Relaxed surfaces of ZnCeMoO6 (P21212)

Miller indices refer to the conventional cell with roughly a = 5.2 Å, b = 5.5 Å, c = 7.8 Å. A slab's termination, or an adsorbate's site, needn't be the most stable one. Unless it was free, the lattice is the bulk crystal's, which may come from another functional.

A (001) slab (2 Ce, 2 Mo, 12 O and 2 Zn atoms), relaxed in r2SCAN with the first 6 atoms held:
18
Lattice="5.1254 0 0 0 5.4229 0 0 0 22.937" pbc="T T F"
O 3.884 0.995 10.399
O 1.241 4.428 10.399
Zn 2.563 2.711 11.341
Zn 0 0 11.596
O 1.322 1.716 12.538
O 3.804 3.707 12.538
O 4.343 1.545 7.773
O 0.783 3.878 7.773
Mo 0 2.711 8.803
Ce 2.563 0 9.152
O 1.374 1.843 9.631
O 3.751 3.58 9.631
O 3.937 0.869 13.306
O 1.189 4.554 13.306
Ce 0 2.711 13.785
Mo 2.563 0 14.134
O 1.78 1.167 15.164
O 3.345 4.256 15.164

A (001) slab with OH added as an adsorbate (2 Ce, 1 H, 2 Mo, 13 O and 2 Zn atoms, net moment 1 μB), relaxed in r2SCAN with the first 10 atoms held:
20
Lattice="5.1254 0 0 0 5.4229 0 0 0 22.937" pbc="T T F"
O 4.343 1.545 6.523
O 0.783 3.878 6.523
Mo 0 2.711 7.553
Ce 2.563 0 7.902
O 1.374 1.843 8.381
O 3.751 3.58 8.381
O 3.884 0.995 9.149
O 1.241 4.428 9.149
Zn 2.563 2.711 10.091
Zn 0 0 10.346
O 1.232 1.676 11.122
O 3.791 3.668 11.295
O 3.954 0.75 11.895
O 1.298 4.405 12.226
Ce 0.03 2.568 12.522
Mo 2.787 5.19 12.869
O 2.08 1.041 13.858
O 3.706 4.148 13.946
O 5.089 1.349 14.719
H 4.985 0.388 14.842

A (001) slab with OH added as an adsorbate (2 Ce, 1 H, 2 Mo, 13 O and 2 Zn atoms, net moment 1 μB), relaxed in r2SCAN with the first 10 atoms held:
20
Lattice="5.1254 0 0 0 5.4229 0 0 0 22.937" pbc="T T F"
O 4.343 1.545 6.523
O 0.783 3.878 6.523
Mo 0 2.711 7.553
Ce 2.563 0 7.902
O 1.374 1.843 8.381
O 3.751 3.58 8.381
O 3.884 0.995 9.149
O 1.241 4.428 9.149
Zn 2.563 2.711 10.091
Zn 0 0 10.346
O 1.251 1.715 11.171
O 3.896 3.665 11.181
O 3.889 0.818 11.903
O 1.286 4.584 12.189
Ce 0.003 2.684 12.501
Mo 2.643 0.053 12.945
O 1.809 1.31 13.921
O 3.459 4.312 13.94
O 3.984 1.646 14.501
H 3.469 2.346 14.936

A (001) slab with OH added as an adsorbate (2 Ce, 1 H, 2 Mo, 13 O and 2 Zn atoms, net moment 1 μB), relaxed in r2SCAN with the first 10 atoms held:
20
Lattice="5.1254 0 0 0 5.4229 0 0 0 22.937" pbc="T T F"
O 4.343 1.545 6.523
O 0.783 3.878 6.523
Mo 0 2.711 7.553
Ce 2.563 0 7.902
O 1.374 1.843 8.381
O 3.751 3.58 8.381
O 3.884 0.995 9.149
O 1.241 4.428 9.149
Zn 2.563 2.711 10.091
Zn 0 0 10.346
O 1.243 1.684 11.122
O 3.788 3.671 11.282
O 3.996 0.71 11.94
O 1.291 4.427 12.203
Ce 0.029 2.568 12.51
Mo 2.8 5.137 12.878
O 2.152 1.009 13.894
O 3.612 4 13.929
O 0.106 1.313 14.669
H 0.618 1.59 15.442

A (001) slab with OH added as an adsorbate (2 Ce, 1 H, 2 Mo, 13 O and 2 Zn atoms, net moment 1 μB), relaxed in r2SCAN with the first 10 atoms held:
20
Lattice="5.1254 0 0 0 5.4229 0 0 0 22.937" pbc="T T F"
O 4.343 1.545 6.523
O 0.783 3.878 6.523
Mo 0 2.711 7.553
Ce 2.563 0 7.902
O 1.374 1.843 8.381
O 3.751 3.58 8.381
O 3.884 0.995 9.149
O 1.241 4.428 9.149
Zn 2.563 2.711 10.091
Zn 0 0 10.346
O 3.874 3.73 11.142
O 1.329 1.703 11.239
O 3.872 0.971 12.018
O 1.142 4.675 12.04
Ce 5.112 2.802 12.489
Mo 2.426 0.261 12.833
O 1.668 1.46 13.883
O 3.175 4.519 13.891
H 3.155 2.346 14.84
O 4.102 2.599 14.804

A (001) slab (2 Ce, 2 Mo, 12 O and 2 Zn atoms), relaxed in r2SCAN with the first 10 atoms held:
18
Lattice="5.1254 0 0 0 5.4229 0 0 0 22.937" pbc="T T F"
O 4.343 1.545 6.523
O 0.783 3.878 6.523
Mo 0 2.711 7.553
Ce 2.563 0 7.902
O 1.374 1.843 8.381
O 3.751 3.58 8.381
O 3.884 0.995 9.149
O 1.241 4.428 9.149
Zn 2.563 2.711 10.091
Zn 0 0 10.346
O 1.247 1.732 11.173
O 3.879 3.696 11.171
O 3.9 0.875 12.033
O 1.221 4.555 12.038
Ce 5.123 2.714 12.48
Mo 2.561 0.004 12.889
O 1.759 1.183 13.892
O 3.37 4.25 13.89

A (001) slab (2 Ce, 2 Mo, 12 O and 2 Zn atoms), relaxed in HSE06+D4 with the first 10 atoms held:
18
Lattice="5.1254 0 0 0 5.4229 0 0 0 22.937" pbc="T T F"
O 4.343 1.545 6.523
O 0.783 3.878 6.523
Mo 0 2.711 7.553
Ce 2.563 0 7.902
O 1.374 1.843 8.381
O 3.751 3.58 8.381
O 3.884 0.995 9.149
O 1.241 4.428 9.149
Zn 2.563 2.711 10.091
Zn 0 0 10.346
O 1.231 1.737 11.166
O 3.894 3.686 11.166
O 3.883 0.885 12.044
O 1.242 4.538 12.044
Ce 0 2.711 12.433
Mo 2.563 0 12.892
O 1.751 1.157 13.879
O 3.374 4.266 13.879

A (001) slab with OH added as an adsorbate (2 Ce, 1 H, 2 Mo, 13 O and 2 Zn atoms, net moment 1 μB), relaxed in HSE06+D4 with the first 10 atoms held:
20
Lattice="5.1254 0 0 0 5.4229 0 0 0 22.937" pbc="T T F"
O 4.343 1.545 6.523
O 0.783 3.878 6.523
Mo 0 2.711 7.553
Ce 2.563 0 7.902
O 1.374 1.843 8.381
O 3.751 3.58 8.381
O 3.884 0.995 9.149
O 1.241 4.428 9.149
Zn 2.563 2.711 10.091
Zn 0 0 10.346
O 3.891 3.718 11.143
O 1.3 1.717 11.228
O 3.837 0.988 12.029
O 1.144 4.68 12.06
Ce 5.111 2.803 12.44
Mo 2.402 0.289 12.845
O 1.651 1.5 13.866
O 3.139 4.586 13.907
H 3.128 2.361 14.794
O 4.08 2.6 14.795
